Relaxed surfaces of Ba2MgAl5Si2 (P-4m2)

Miller indices refer to the conventional cell with roughly a = 4.6 Å, c = 10.8 Å. A slab's termination, or an adsorbate's site, needn't be the most stable one. Unless it was free, the lattice is the bulk crystal's, which may come from another functional.

A (001) slab with AlBa2MgSi2 beyond the crystal's formula (Al6Ba4Mg2Si4), relaxed in r2SCAN:
16
Lattice="4.6066 0 0 0 4.6066 0 0 0 32.1232" pbc="T T F"
Ba 2.303 0 8.019
Si 0 2.303 9.208
Mg 0 0 10.662
Al 2.303 2.303 10.652
Si 2.303 0 12.04
Ba 0 2.303 13.36
Al 2.303 0 14.64
Al 0 0 16.062
Al 2.303 2.303 16.062
Al 0 2.303 17.483
Ba 2.303 0 18.764
Si 0 2.303 20.083
Mg 0 0 21.462
Al 2.303 2.303 21.472
Si 2.303 0 22.916
Ba 0 2.303 24.104

A (001) slab with Al4Ba2 beyond the crystal's formula (Al9Ba4MgSi2), relaxed in r2SCAN:
16
Lattice="4.6066 0 0 0 4.6066 0 0 0 32.0114" pbc="T T F"
Ba 0 2.303 7.876
Al 2.303 0 9.045
Al 0 0 10.561
Al 2.303 2.303 10.566
Al 0 2.303 12.005
Ba 2.303 0 13.244
Si 0 2.303 14.606
Mg 0 0 16.006
Al 2.303 2.303 16.006
Si 2.303 0 17.406
Ba 0 2.303 18.767
Al 2.303 0 20.006
Al 2.303 2.303 21.445
Al 0 0 21.451
Al 0 2.303 22.967
Ba 2.303 0 24.136

A (001) slab with Al6Ba4Si2 beyond the crystal's formula (Al16Ba8Mg2Si6), relaxed in r2SCAN:
32
Lattice="6.5147 0 0 0 6.5147 0 0 0 34.6935" pbc="T T F"
Ba 1.629 1.629 9.347
Ba 4.886 4.886 9.339
Al 1.629 4.886 10.469
Si 4.886 1.629 10.556
Al 3.3 0.037 11.943
Al 6.472 0.037 11.944
Al 3.3 3.22 11.944
Al 6.472 3.22 11.943
Al 1.629 1.629 13.35
Al 4.886 4.886 13.359
Ba 4.886 1.629 14.637
Ba 1.629 4.886 14.582
Si 1.629 1.629 15.956
Si 4.886 4.886 15.961
Mg 0.009 0 17.347
Al 3.244 0 17.347
Al 0.013 3.257 17.347
Mg 3.249 3.257 17.347
Si 4.886 1.629 18.732
Si 1.629 4.886 18.738
Ba 1.629 1.629 20.112
Ba 4.886 4.886 20.056
Al 4.886 1.629 21.334
Al 1.629 4.886 21.344
Al 3.3 3.294 22.749
Al 6.472 6.478 22.749
Al 6.472 3.294 22.75
Al 3.3 6.478 22.75
Si 4.886 4.886 24.138
Al 1.629 1.629 24.224
Ba 1.629 4.886 25.347
Ba 4.886 1.629 25.355

A (001) slab with Al4Ba4Mg2Si2 beyond the crystal's formula (Al14Ba8Mg4Si6), relaxed in r2SCAN:
32
Lattice="6.5147 0 0 0 6.5147 0 0 0 34.6436" pbc="T T F"
Ba 4.886 1.629 9.177
Ba 1.629 4.886 9.177
Al 4.886 4.886 10.274
Si 1.629 1.629 10.418
Mg 0.005 0.006 11.881
Al 3.253 0.006 11.868
Al 0.004 3.252 11.868
Mg 3.253 3.251 11.881
Si 4.886 1.629 13.315
Si 1.629 4.886 13.313
Ba 1.629 1.629 14.604
Ba 4.886 4.886 14.605
Al 4.886 1.629 15.895
Al 1.629 4.886 15.89
Al 0.001 0 17.322
Al 3.256 0 17.322
Al 0.001 3.257 17.322
Al 3.256 3.257 17.322
Al 4.886 4.886 18.749
Al 1.629 1.629 18.754
Ba 4.886 1.629 20.039
Ba 1.629 4.886 20.039
Si 1.629 1.629 21.331
Si 4.886 4.886 21.329
Al 0.004 3.263 22.776
Mg 3.253 3.263 22.763
Mg 0.005 6.509 22.763
Al 3.253 6.509 22.776
Si 1.629 4.886 24.226
Al 4.886 1.629 24.37
Ba 1.629 1.629 25.467
Ba 4.886 4.886 25.467
